Relaxed point defects in SrWO4 (I41/a)

Each is one defect in a periodic cell, named by the atoms that it adds and removes. Nearby atoms may have rearranged, and its site needn't be the most stable one. Unless it was free, the lattice is the bulk crystal's, which may come from another functional.

Sc in place of one Sr atom (O40ScSr9W10, charge -2, atomic moments summing to 0.9 μB), loosely relaxed in r2SCAN:
60
Lattice="-8.1479 -2.716 5.9669 -8.1479 -2.716 -5.9669 2.716 -8.1479 5.9669" pbc="T T T"
O -6.447 -2.54 -3.725
O -7.34 -5.292 -2.51
W -8.165 -4.006 -1.578
Sr -5.417 -6.785 -1.447
O -9.46 -4.762 -0.595
O -6.88 -3.259 -0.569
O -3.966 -4.904 -0.5
O -6.753 -8.758 -0.384
O -9.379 -7.598 0.532
O -6.838 -5.964 0.522
O -3.949 -2.107 0.533
O -12.3 -5.954 0.566
O -4.215 -7.809 0.735
Sr -10.9 -9.485 1.509
Sc -5.329 -9.504 1.5
W -2.758 -6.862 1.479
W -8.057 -6.847 1.515
W -13.652 -6.744 1.53
Sr -10.85 -4.096 1.515
Sr -5.395 -4.047 1.485
W -2.657 -1.269 1.494
O -7.175 -8.224 2.352
O -12.794 -8.1 2.426
O -1.872 -8.143 2.445
O -3.552 -5.506 2.431
O -8.963 -10.902 2.485
O -8.896 -5.57 2.493
O -7.387 -2.671 2.475
O -1.906 -2.586 2.489
O -6.181 -10.828 3.403
O -4.69 -8.2 3.415
O -6.235 -5.572 3.435
O -10.03 -8.06 3.499
O -11.678 -5.548 3.502
O -11.663 -10.964 3.56
O -0.68 -5.478 3.632
O -4.744 -2.671 3.603
Sr -2.696 -9.495 4.405
W -5.416 -6.857 4.382
Sr -8.166 -9.514 4.478
W -10.85 -6.803 4.487
Sr -8.116 -4.103 4.546
Sr -2.739 -4.077 4.486
W -10.927 -12.239 4.59
W 0.076 -6.784 4.595
O -4.11 -6.107 5.348
O -6.687 -7.597 5.413
O -12.284 -12.967 5.54
O -9.64 -11.414 5.524
O -1.207 -7.596 5.548
O -9.606 -5.97 5.481
O -6.715 -10.271 6.483
O -4.128 -8.757 6.487
O -9.561 -8.72 6.536
O -6.804 -4.904 6.548
O 1.449 -8.53 6.641
W -5.422 -9.516 7.468
Sr -8.162 -6.818 7.477
O -6.183 -8.229 8.457
O -7.324 -10.775 9.545

Sc in place of one Sr atom (O112ScSr27W28, charge +1), relaxed in r2SCAN:
168
Lattice="0 -5.432 -11.9339 -2.716 13.5799 -5.9669 13.5799 -2.716 5.9669" pbc="T T T"
W -0.088 6.872 -16.412
O -0.954 8.238 -15.56
O 0.722 5.64 -15.4
O -1.928 5.608 -14.521
O 3.464 5.521 -14.426
Sr -0.011 -1.356 -13.407
W 2.7 1.339 -13.405
Sr -0.013 4.106 -13.436
Sr 5.437 4.08 -13.421
W 2.701 6.808 -13.442
O -1.456 7.59 -12.539
O 3.996 7.559 -12.458
O 1.429 0.538 -12.415
O 3.993 2.105 -12.428
O 1.438 6.033 -12.44
O 6.951 6.002 -12.336
O 1.433 3.301 -11.454
O 6.98 3.354 -11.453
O 3.879 -0.635 -11.448
O 4.003 4.83 -11.429
O -1.437 4.855 -11.433
O 1.448 8.739 -11.439
O -1.429 10.264 -11.445
O 1.28 -2.321 -11.29
O 9.58 5.033 -11.298
Sr -0.004 1.378 -10.459
W 2.71 4.063 -10.453
Sr -0.014 6.798 -10.457
Sc 0.007 -4.07 -10.441
Sr 5.469 -4.065 -10.419
W 2.646 -1.451 -10.442
W 8.149 -1.345 -10.44
Sr 5.429 1.36 -10.434
W 8.216 4.166 -10.447
Sr 5.4 6.787 -10.428
O 8.924 -2.626 -9.456
O 7.392 -0.057 -9.453
O 3.462 2.771 -9.465
O 1.934 5.339 -9.465
O -1.96 8.217 -9.471
O 3.513 -2.626 -9.421
O 1.903 -0.175 -9.439
O 8.958 2.89 -9.443
O 7.356 5.348 -9.428
O 3.484 8.233 -9.447
O 0.721 -2.805 -8.622
O 10.146 5.528 -8.627
O 4.63 -5.492 -8.464
O 10.101 -0.045 -8.451
O -0.775 5.334 -8.455
O 4.644 5.339 -8.45
O 0.763 8.22 -8.457
O 6.246 8.217 -8.464
O -0.771 10.773 -8.46
O 6.227 -2.625 -8.436
O 11.635 -2.612 -8.448
O 4.68 -0.066 -8.435
O 0.756 2.763 -8.442
O 6.183 2.786 -8.442
W 0.014 -1.461 -7.61
W 10.85 4.185 -7.614
Sr 2.726 -4.056 -7.469
W 10.863 -1.332 -7.462
Sr 2.714 1.334 -7.465
Sr 8.148 1.391 -7.464
W -0.007 4.055 -7.461
W 5.418 4.067 -7.452
Sr 2.705 6.778 -7.455
Sr 8.139 6.78 -7.471
W 0.002 9.501 -7.465
W 5.453 9.492 -7.472
Sr 8.18 -4.067 -7.441
W 5.449 -1.347 -7.447
W 10.967 -6.776 -7.3
O 1.29 -0.713 -6.613
O 9.57 3.439 -6.62
O 4.172 -2.12 -6.458
O 9.58 -2.096 -6.475
O 6.721 -0.573 -6.452
O 12.139 -0.562 -6.468
O 4.141 3.294 -6.461
O 1.274 4.814 -6.468
O 6.698 4.843 -6.469
O -1.279 8.732 -6.475
O 4.169 8.731 -6.485
O 1.287 10.267 -6.479
O 12.312 -6.072 -6.288
O 9.673 -4.887 -5.47
O 6.733 -3.311 -5.453
O 12.132 -3.285 -5.491
O 9.582 0.64 -5.474
O 1.289 2.069 -5.454
O 6.72 2.139 -5.455
O -1.284 6.017 -5.451
O 4.145 6.016 -5.455
O 9.585 6.05 -5.48
O 1.276 7.545 -5.458
O 6.712 7.561 -5.461
O -1.264 11.439 -5.498
O 4.137 0.596 -5.442
W 5.435 -4.067 -4.475
W 10.954 -4.147 -4.47
Sr 2.704 -1.351 -4.474
Sr 8.163 -1.356 -4.47
W -0.013 1.349 -4.459
W 5.432 1.369 -4.471
W 10.873 1.366 -4.471
Sr 2.706 4.052 -4.459
Sr 8.156 4.095 -4.482
W -0.004 6.786 -4.462
W 5.428 6.792 -4.473
W 10.866 6.8 -4.481
Sr 2.7 9.505 -4.477
Sr 8.159 9.509 -4.473
O 11.823 -5.507 -3.618
O 10.143 -2.912 -3.462
O 4.665 -2.783 -3.491
O 0.741 0.057 -3.478
O 6.171 0.083 -3.469
O 11.621 0.061 -3.491
O 4.657 2.632 -3.469
O 10.098 2.653 -3.495
O 0.766 5.505 -3.473
O 6.195 5.515 -3.478
O -0.763 8.085 -3.486
O 4.661 8.076 -3.486
O 10.104 8.092 -3.5
O 6.204 10.937 -3.478
O 12.793 -2.881 -2.58
O 7.403 -2.796 -2.48
O 8.915 0.075 -2.473
O 7.383 2.641 -2.478
O 3.473 5.508 -2.475
O 8.92 5.548 -2.462
O 1.935 8.057 -2.456
O 7.386 8.087 -2.475
O 1.921 2.604 -2.381
O 3.36 0.058 -2.326
Sr 5.42 -1.359 -1.48
Sr 10.872 -1.38 -1.494
W 8.145 1.358 -1.487
Sr 5.418 4.075 -1.485
Sr 10.865 4.07 -1.491
W 8.152 6.822 -1.468
Sr 10.873 9.503 -1.477
W 2.619 1.34 -1.332
O 12.321 -4.862 -0.598
O 9.428 -3.31 -0.495
O 6.86 0.596 -0.495
O 12.3 0.573 -0.493
O 9.422 2.123 -0.492
O 6.86 6.05 -0.494
O 9.431 7.617 -0.482
O 3.911 2.148 -0.395
O 1.272 0.637 -0.323
O 6.846 -2.12 0.517
O 12.286 -2.131 0.518
O 9.439 -0.606 0.517
O 3.911 -0.536 0.492
O 6.856 3.325 0.513
O 9.418 4.858 0.492
W 8.149 -1.371 1.496
Sr 10.868 1.347 1.512
Sr 10.867 6.777 1.473
O 7.422 -0.078 2.503
O 12.829 -0.069 2.501
O 11.657 -2.608 3.58
O 10.223 -0.059 3.644

Sc in place of one Sr atom (O112ScSr27W28, atomic moments summing to 0.9 μB), loosely relaxed in r2SCAN:
168
Lattice="0 -5.432 -11.9339 -2.716 13.5799 -5.9669 13.5799 -2.716 5.9669" pbc="T T T"
W -0.073 6.859 -16.409
O -0.941 8.221 -15.562
O 0.742 5.599 -15.413
O -1.925 5.587 -14.493
O 3.476 5.519 -14.418
Sr -0.003 -1.375 -13.388
W 2.705 1.343 -13.413
Sr -0.011 4.108 -13.441
Sr 5.447 4.079 -13.414
W 2.703 6.803 -13.437
O -1.456 7.592 -12.518
O 3.991 7.564 -12.451
O 1.431 0.547 -12.426
O 3.993 2.116 -12.435
O 1.437 6.031 -12.434
O 6.933 5.995 -12.36
O 3.918 -0.613 -11.434
O 1.433 3.305 -11.448
O 6.947 3.335 -11.438
O 3.996 4.84 -11.432
O -1.439 4.86 -11.433
O 1.439 8.743 -11.438
O -1.43 10.267 -11.44
O 1.294 -2.307 -11.285
O 9.564 5.016 -11.296
Sr -0.001 1.365 -10.458
Sr -0.017 6.807 -10.458
Sc 0.009 -4.068 -10.44
Sr 5.451 -4.066 -10.423
W 2.659 -1.433 -10.443
W 8.153 -1.351 -10.44
Sr 5.427 1.359 -10.441
W 2.707 4.073 -10.45
W 8.204 4.152 -10.444
Sr 5.417 6.791 -10.43
O 8.929 -2.633 -9.457
O 1.898 -0.14 -9.455
O 7.389 -0.065 -9.455
O 3.466 2.785 -9.463
O 8.96 2.861 -9.455
O 1.929 5.348 -9.461
O -1.963 8.22 -9.467
O 3.521 -2.637 -9.434
O 7.348 5.359 -9.435
O 3.479 8.235 -9.449
O 0.723 -2.766 -8.593
O 10.139 5.488 -8.596
O 4.635 -5.497 -8.457
O 10.101 -0.058 -8.451
O -0.774 5.347 -8.451
O 0.761 8.226 -8.455
O 6.235 8.222 -8.454
O -0.776 10.777 -8.456
O 6.232 -2.63 -8.437
O 11.643 -2.619 -8.447
O 4.68 -0.068 -8.433
O 0.76 2.778 -8.445
O 6.183 2.79 -8.439
O 4.638 5.348 -8.448
W 0.014 -1.436 -7.582
W 10.847 4.162 -7.583
Sr 2.707 -4.059 -7.491
W 5.448 -1.354 -7.45
W 10.869 -1.34 -7.462
Sr 2.713 1.331 -7.475
Sr 8.15 1.389 -7.472
W -0.006 4.065 -7.461
W 5.418 4.074 -7.455
Sr 2.705 6.786 -7.456
Sr 8.155 6.787 -7.487
W -0.003 9.505 -7.462
W 5.448 9.5 -7.464
Sr 8.183 -4.074 -7.44
W 10.946 -6.778 -7.328
O 1.3 -0.693 -6.584
O 9.56 3.421 -6.586
O 4.17 -2.125 -6.46
O 9.583 -2.104 -6.476
O 6.719 -0.577 -6.455
O 12.141 -0.559 -6.469
O 4.141 3.3 -6.465
O 1.275 4.824 -6.466
O 6.695 4.849 -6.468
O -1.281 8.726 -6.475
O 4.165 8.734 -6.478
O 1.288 10.268 -6.482
O 12.276 -6.071 -6.316
O 9.647 -4.889 -5.459
O 6.727 -3.307 -5.454
O 12.145 -3.279 -5.482
O 9.582 0.632 -5.472
O 1.29 2.078 -5.457
O 6.72 2.138 -5.456
O -1.281 6.012 -5.456
O 4.143 6.021 -5.457
O 9.577 6.052 -5.472
O 1.277 7.547 -5.456
O 6.712 7.562 -5.463
O -1.275 11.431 -5.486
O 4.14 0.597 -5.447
W 5.43 -4.066 -4.477
W 10.94 -4.133 -4.47
Sr 2.704 -1.352 -4.475
Sr 8.169 -1.364 -4.47
W -0.009 1.35 -4.461
W 5.433 1.367 -4.474
W 10.87 1.369 -4.473
Sr 2.707 4.052 -4.462
Sr 8.151 4.096 -4.484
W -0.002 6.781 -4.464
W 5.428 6.795 -4.475
W 10.863 6.803 -4.479
Sr 2.693 9.516 -4.471
Sr 8.164 9.509 -4.474
O 11.807 -5.49 -3.617
O 10.125 -2.876 -3.474
O 4.662 -2.783 -3.489
O 0.746 0.058 -3.481
O 6.177 0.082 -3.472
O 11.626 0.073 -3.489
O 4.66 2.634 -3.475
O 10.096 2.654 -3.495
O 0.767 5.501 -3.476
O 6.195 5.516 -3.48
O -0.765 8.076 -3.486
O 4.66 8.078 -3.487
O 10.103 8.093 -3.495
O 6.208 10.938 -3.48
O 12.787 -2.858 -2.554
O 7.395 -2.792 -2.474
O 8.916 0.078 -2.476
O 7.382 2.642 -2.477
O 3.478 5.511 -2.483
O 8.92 5.54 -2.469
O 1.935 8.057 -2.465
O 7.381 8.081 -2.484
O 3.38 0.052 -2.361
O 1.926 2.611 -2.401
Sr 5.413 -1.353 -1.475
Sr 10.871 -1.384 -1.502
W 8.147 1.36 -1.488
Sr 5.411 4.077 -1.476
Sr 10.864 4.074 -1.49
W 8.149 6.816 -1.477
Sr 10.871 9.52 -1.458
W 2.643 1.34 -1.363
O 12.317 -4.858 -0.579
O 9.428 -3.305 -0.49
O 6.866 0.592 -0.497
O 12.3 0.577 -0.499
O 9.428 2.124 -0.497
O 6.861 6.041 -0.501
O 9.429 7.606 -0.494
O 1.311 0.633 -0.354
O 3.934 2.153 -0.424
O 6.854 -2.125 0.514
O 12.289 -2.126 0.516
O 9.439 -0.601 0.514
O 3.94 -0.535 0.506
O 6.867 3.316 0.507
O 9.423 4.854 0.495
W 8.152 -1.37 1.494
Sr 10.872 1.344 1.51
Sr 10.867 6.792 1.478
O 7.418 -0.08 2.498
O 12.83 -0.068 2.494
O 11.658 -2.616 3.564
O 10.208 -0.056 3.61

Sc in place of one Sr atom (O40ScSr9W10, atomic moments summing to 0.8 μB), loosely relaxed in HSE06:
60
Lattice="-8.1479 -2.716 5.9669 -8.1479 -2.716 -5.9669 2.716 -8.1479 5.9669" pbc="T T T"
O -6.276 -2.71 -3.577
O -7.397 -5.31 -2.543
W -8.155 -4.008 -1.59
Sr -5.448 -6.784 -1.468
O -9.455 -4.734 -0.607
O -6.881 -3.288 -0.57
O -3.987 -4.843 -0.508
O -6.774 -8.779 -0.398
O -9.394 -7.534 0.496
O -12.325 -6.047 0.499
O -6.877 -5.996 0.476
O -3.932 -2.082 0.479
O -4.082 -7.649 0.596
O -1.357 -0.502 0.578
Sr -10.894 -9.497 1.496
Sc -5.412 -9.488 1.481
W -13.629 -6.76 1.489
W -8.092 -6.817 1.488
W -2.747 -6.846 1.486
Sr -10.83 -4.08 1.496
Sr -5.42 -4.044 1.478
W -2.679 -1.302 1.486
O -7.296 -8.146 2.393
O -8.936 -10.952 2.496
O -1.925 -8.061 2.495
O -12.853 -8.015 2.496
O -8.874 -5.566 2.496
O -3.459 -5.54 2.473
O -7.409 -2.653 2.469
O -1.964 -2.608 2.473
O -6.15 -10.852 3.365
O -4.709 -8.159 3.376
O -6.181 -5.552 3.425
O -11.643 -10.953 3.546
O -10.097 -8.067 3.484
O -11.63 -5.515 3.483
O -0.666 -5.487 3.576
O -4.756 -2.664 3.573
Sr -8.147 -9.522 4.441
Sr -2.711 -9.491 4.447
W -5.425 -6.852 4.382
W -10.862 -6.79 4.469
Sr -8.13 -4.079 4.499
Sr -2.71 -4.073 4.472
W -10.921 -12.234 4.556
W 0.067 -6.778 4.565
O -6.701 -7.571 5.399
O -4.125 -6.121 5.363
O -9.626 -11.471 5.516
O -1.237 -7.539 5.514
O -9.586 -6.025 5.455
O -12.229 -12.944 5.563
O -9.643 -8.781 6.447
O -6.696 -4.862 6.442
O -6.727 -10.238 6.473
O -4.131 -8.77 6.475
Sr -8.154 -6.824 7.446
W -5.428 -9.506 7.454
O -6.16 -8.209 8.434
O -7.363 -10.77 9.513

Co in place of one Sr atom (CoO40Sr9W10, charge +1, atomic moments summing to 1.9 μB), loosely relaxed in r2SCAN:
60
Lattice="-8.1479 -2.716 5.9669 -8.1479 -2.716 -5.9669 2.716 -8.1479 5.9669" pbc="T T T"
O -6.305 -2.545 -3.558
O -7.296 -5.19 -2.594
Sr -5.53 -6.812 -1.472
W -8.162 -4.068 -1.466
O -6.907 -8.711 -0.52
O -9.41 -4.938 -0.495
O -6.876 -3.259 -0.502
O -3.928 -5.012 -0.418
O -3.965 -7.712 0.501
O -12.375 -6.121 0.55
O -6.887 -5.953 0.476
O -4.016 -2.17 0.512
O -1.492 -0.671 0.46
O -9.42 -7.597 0.584
W -2.67 -6.72 1.434
Sr -10.897 -9.534 1.47
Co -4.308 -9.257 1.478
W -8.144 -6.728 1.499
Sr -10.818 -4.083 1.516
Sr -5.482 -3.995 1.482
W -2.736 -1.367 1.497
W -13.658 -6.77 1.589
O -3.503 -5.5 2.408
O -8.977 -10.95 2.469
O -12.862 -8.078 2.501
O -1.916 -7.954 2.464
O -8.937 -5.439 2.454
O -1.998 -2.67 2.498
O -7.29 -7.812 2.642
O -7.416 -2.607 2.583
O -4.679 -8.314 3.018
O -6.199 -5.439 3.445
O -10.13 -8.091 3.463
O -11.791 -5.617 3.489
O -0.789 -5.476 3.48
O -6.266 -10.979 3.56
O -11.653 -10.942 3.603
O -4.806 -2.643 3.686
W -5.51 -6.958 4.076
Sr -8.105 -9.513 4.377
W -10.914 -6.852 4.476
W -0.018 -6.77 4.476
Sr -8.194 -4.053 4.516
Sr -2.73 -4.127 4.486
W -10.903 -12.17 4.636
Sr -2.716 -9.454 4.555
O -4.137 -6.389 5.041
O -6.627 -7.607 5.289
O -9.607 -6.058 5.393
O -9.558 -11.413 5.517
O -1.301 -7.543 5.468
O -12.157 -12.87 5.843
O -9.522 -8.697 6.447
O -6.715 -10.295 6.48
O -4.131 -8.795 6.548
O -6.683 -4.832 6.495
Sr -8.141 -6.751 7.444
W -5.46 -9.517 7.496
O -6.22 -8.181 8.417
O -7.395 -10.77 9.444

Co in place of one Sr atom (CoO40Sr9W10, charge +3, atomic moments summing to 3.8 μB), loosely relaxed in r2SCAN:
60
Lattice="-8.1479 -2.716 5.9669 -8.1479 -2.716 -5.9669 2.716 -8.1479 5.9669" pbc="T T T"
O -6.386 -2.424 -3.734
O -7.339 -5.136 -2.68
Sr -5.596 -6.772 -1.545
W -8.217 -4.044 -1.536
O -9.436 -4.942 -0.552
O -6.918 -3.249 -0.585
O -3.927 -5.017 -0.43
O -3.882 -7.779 0.311
O -1.569 -0.557 0.377
O -6.327 -9.04 0.534
O -12.406 -6.092 0.511
O -6.943 -5.992 0.467
O -4.046 -2.159 0.499
O -9.498 -7.587 0.641
Co -4.769 -9.357 1.271
W -2.684 -6.736 1.315
Sr -5.521 -3.985 1.416
Sr -11.002 -9.521 1.488
W -8.231 -6.675 1.505
Sr -10.855 -3.994 1.513
W -2.775 -1.401 1.483
W -13.686 -6.715 1.563
O -3.478 -5.525 2.341
O -1.953 -7.911 2.416
O -8.996 -5.353 2.424
O -9.018 -11.02 2.453
O -12.895 -8.013 2.491
O -2.021 -2.692 2.462
O -7.464 -2.604 2.523
O -7.374 -7.736 2.701
O -4.885 -8.381 2.763
O -6.187 -5.41 3.403
O -6.321 -10.954 3.468
O -11.662 -10.922 3.546
O -10.149 -8.03 3.453
O -11.866 -5.587 3.476
O -4.874 -2.613 3.701
W -5.614 -6.997 3.954
Sr -8.172 -9.528 4.379
Sr -2.751 -9.375 4.45
Sr -8.095 -4.163 4.442
W -10.954 -6.807 4.463
O 0.368 -5.461 4.506
Sr -2.8 -4.125 4.505
W -10.964 -12.126 4.635
O -4.131 -6.577 4.82
W 0.425 -7.098 5.16
O -6.661 -7.579 5.254
O -9.664 -5.987 5.4
O -9.574 -11.416 5.485
O -1.252 -7.515 5.543
O -12.32 -12.929 5.711
O -6.738 -10.275 6.423
O -4.085 -8.822 6.464
O -9.465 -8.676 6.459
O -6.678 -4.814 6.459
W -5.441 -9.506 7.402
Sr -8.071 -6.748 7.356
O -6.154 -8.126 8.281
O -7.293 -10.764 9.704

Co in place of one Sr atom (CoO40Sr9W10, charge -1, atomic moments summing to 2 μB), loosely relaxed in r2SCAN:
60
Lattice="-8.1479 -2.716 5.9669 -8.1479 -2.716 -5.9669 2.716 -8.1479 5.9669" pbc="T T T"
O -6.221 -2.669 -3.533
O -7.371 -5.331 -2.508
Sr -5.483 -6.842 -1.466
W -8.162 -4.105 -1.458
O -6.976 -8.742 -0.558
O -9.422 -4.919 -0.46
O -4.024 -4.852 -0.511
O -6.873 -3.288 -0.502
O -3.984 -7.56 0.46
O -12.324 -6.071 0.498
O -6.881 -5.995 0.477
O -4.027 -2.138 0.519
O -1.5 -0.66 0.463
O -9.474 -7.574 0.561
Sr -10.893 -9.512 1.473
Co -4.36 -9.215 1.49
W -13.627 -6.756 1.511
W -8.168 -6.753 1.486
W -2.715 -6.835 1.547
Sr -10.863 -4.078 1.5
Sr -5.45 -4.072 1.481
W -2.737 -1.359 1.501
O -8.957 -10.931 2.481
O -12.858 -8.036 2.5
O -8.928 -5.456 2.469
O -3.527 -5.537 2.477
O -1.973 -2.669 2.472
O -7.38 -2.629 2.497
O -1.806 -7.988 2.624
O -7.399 -7.92 2.569
O -4.666 -8.103 3.329
O -6.25 -11.021 3.537
O -11.658 -10.946 3.489
O -10.148 -8.105 3.479
O -11.669 -5.52 3.475
O -6.21 -5.461 3.481
O -0.802 -5.474 3.455
O -4.698 -2.669 3.509
W -5.445 -6.833 4.349
Sr -8.118 -9.505 4.413
W -0.056 -6.81 4.414
W -10.864 -12.217 4.477
Sr -2.739 -9.503 4.497
W -10.897 -6.809 4.458
Sr -2.727 -4.099 4.476
Sr -8.159 -4.027 4.514
O -6.679 -7.585 5.408
O -9.586 -6.072 5.429
O -4.152 -6.124 5.36
O -12.115 -12.949 5.533
O -9.565 -11.463 5.454
O -1.311 -7.569 5.456
O -6.716 -10.3 6.456
O -9.602 -8.787 6.499
O -4.156 -8.768 6.48
O -6.733 -4.836 6.488
Sr -8.163 -6.781 7.443
W -5.449 -9.522 7.457
O -6.213 -8.208 8.407
O -7.326 -10.78 9.421

Co in place of one Sr atom (CoO40Sr9W10, charge -3), loosely relaxed in r2SCAN:
60
Lattice="-8.1479 -2.716 5.9669 -8.1479 -2.716 -5.9669 2.716 -8.1479 5.9669" pbc="T T T"
O -5.849 -2.375 -3.688
Co -7.543 -2.914 -3.407
O -9.239 -3.082 -2.708
O -7.435 -5.768 -2.204
W -8.034 -4.173 -1.608
Sr -5.411 -6.883 -1.374
O -7.029 -8.695 -0.618
O -9.512 -4.739 -0.602
O -3.994 -4.771 -0.461
O -6.862 -3.365 -0.47
O -12.32 -6.008 0.434
O -1.597 -0.616 0.418
O -9.438 -7.509 0.539
O -3.815 -7.471 0.461
O -6.774 -6.046 0.615
O -4.008 -2.051 0.591
W -13.681 -6.72 1.434
Sr -10.906 -4.102 1.428
Sr -10.886 -9.449 1.491
W -8.148 -6.739 1.532
W -2.639 -6.715 1.532
Sr -5.421 -4.046 1.509
W -2.711 -1.311 1.597
O -1.962 -2.759 2.381
O -9.052 -10.877 2.5
O -1.864 -7.994 2.535
O -12.952 -7.944 2.529
O -8.924 -5.412 2.461
O -3.503 -5.443 2.467
O -7.372 -2.625 2.477
O -7.494 -7.946 2.635
O -0.865 -5.54 3.358
O -4.587 -2.569 3.428
O -11.671 -10.912 3.464
O -10.172 -8.071 3.485
O -6.214 -5.427 3.531
O -4.645 -7.928 3.577
O -11.572 -5.433 3.557
W -10.821 -12.173 4.429
Sr -8.075 -9.538 4.428
W -0.093 -6.807 4.377
Sr -2.765 -9.489 4.474
W -10.85 -6.762 4.5
Sr -8.186 -3.986 4.513
Sr -2.665 -4.004 4.479
W -5.45 -6.699 4.552
O -12.066 -13.003 5.365
O -9.563 -11.392 5.441
O -1.389 -7.506 5.406
O -9.5 -6.048 5.425
O -6.68 -7.591 5.524
O -4.124 -5.955 5.513
O -6.692 -4.912 6.318
O -6.728 -10.254 6.48
O -9.512 -8.674 6.479
O -4.147 -8.72 6.487
W -5.437 -9.5 7.456
Sr -8.103 -6.74 7.471
O -6.195 -8.234 8.464
O -7.381 -10.799 9.404

Co in place of one Sr atom (CoO40Sr9W10, charge -2, atomic moments summing to 1 μB), loosely relaxed in r2SCAN:
60
Lattice="-8.1479 -2.716 5.9669 -8.1479 -2.716 -5.9669 2.716 -8.1479 5.9669" pbc="T T T"
O -5.924 -2.396 -3.691
Co -7.65 -2.78 -3.538
O -7.418 -5.7 -2.273
W -8.1 -4.187 -1.593
Sr -5.413 -6.883 -1.373
O -7.004 -8.692 -0.597
O -9.48 -4.8 -0.564
O -6.865 -3.356 -0.583
O -4.012 -4.781 -0.474
O -12.291 -6.045 0.449
O -9.443 -7.516 0.544
O -3.822 -7.493 0.46
O -1.501 -0.607 0.522
O -6.812 -6.019 0.586
O -3.971 -2.077 0.555
W -13.656 -6.722 1.42
Sr -10.883 -9.457 1.494
W -8.156 -6.738 1.533
W -2.654 -6.731 1.531
Sr -10.893 -4.08 1.461
Sr -5.433 -4.058 1.496
W -2.716 -1.322 1.591
O -9.026 -10.891 2.507
O -1.865 -8.001 2.538
O -12.964 -7.939 2.523
O -3.511 -5.451 2.463
O -8.937 -5.415 2.466
O -1.921 -2.692 2.462
O -7.373 -2.636 2.465
O -7.482 -7.936 2.635
O -6.483 -11.11 3.396
O -0.855 -5.527 3.381
O -4.575 -2.577 3.402
O -11.663 -10.921 3.469
O -10.187 -8.058 3.484
O -11.614 -5.437 3.537
O -6.208 -5.443 3.517
O -4.64 -7.972 3.553
W -10.806 -12.189 4.419
W -0.073 -6.792 4.396
Sr -8.126 -9.485 4.456
Sr -2.728 -9.442 4.477
W -10.876 -6.752 4.495
W -5.449 -6.733 4.518
Sr -2.69 -4.056 4.467
Sr -8.178 -3.997 4.511
O -12.025 -13.042 5.372
O -9.54 -11.431 5.437
O -1.35 -7.512 5.435
O -9.536 -6.034 5.436
O -6.687 -7.588 5.509
O -4.14 -5.989 5.5
O -6.693 -4.906 6.349
O -6.716 -10.265 6.476
O -9.527 -8.685 6.485
O -4.14 -8.741 6.484
W -5.437 -9.499 7.46
Sr -8.118 -6.761 7.458
O -6.198 -8.227 8.46
O -7.371 -10.793 9.428

Co in place of one Sr atom (CoO40Sr9W10, atomic moments summing to 2.9 μB), relaxed in r2SCAN:
60
Lattice="-8.1479 -2.716 5.9669 -8.1479 -2.716 -5.9669 2.716 -8.1479 5.9669" pbc="T T T"
O -6.267 -2.641 -3.539
O -7.354 -5.31 -2.522
Sr -5.479 -6.809 -1.459
W -8.161 -4.088 -1.478
O -6.892 -8.72 -0.505
O -9.428 -4.9 -0.489
O -3.966 -4.899 -0.466
O -6.874 -3.283 -0.514
O -3.959 -7.626 0.508
O -12.337 -6.087 0.509
O -6.876 -5.976 0.488
O -4.012 -2.141 0.513
O -1.485 -0.642 0.465
O -9.434 -7.587 0.552
Sr -10.897 -9.517 1.472
Co -4.542 -9.304 1.503
W -13.634 -6.755 1.534
W -2.677 -6.764 1.478
W -8.153 -6.744 1.494
Sr -10.844 -4.08 1.503
Sr -5.457 -4.03 1.48
W -2.728 -1.354 1.497
O -3.503 -5.516 2.446
O -8.962 -10.939 2.477
O -12.859 -8.044 2.495
O -1.935 -8.041 2.481
O -8.937 -5.451 2.458
O -1.982 -2.665 2.482
O -7.402 -2.62 2.53
O -7.357 -7.882 2.605
O -4.697 -8.218 3.216
O -6.232 -10.995 3.502
O -11.656 -10.937 3.545
O -10.134 -8.089 3.474
O -11.705 -5.546 3.479
O -6.195 -5.465 3.453
O -0.79 -5.518 3.468
O -4.763 -2.659 3.592
W -5.463 -6.895 4.238
Sr -8.112 -9.52 4.395
Sr -2.721 -9.482 4.515
W -10.887 -6.809 4.466
W -0.006 -6.783 4.486
Sr -2.727 -4.11 4.477
Sr -8.16 -4.036 4.513
W -10.9 -12.199 4.555
O -4.141 -6.233 5.233
O -6.657 -7.59 5.367
O -9.578 -6.05 5.417
O -9.574 -11.448 5.483
O -1.294 -7.555 5.469
O -12.174 -12.899 5.657
O -6.716 -10.289 6.464
O -4.139 -8.78 6.506
O -9.541 -8.731 6.464
O -6.706 -4.83 6.484
Sr -8.139 -6.769 7.442
W -5.45 -9.514 7.471
O -6.209 -8.198 8.422
O -7.379 -10.774 9.451
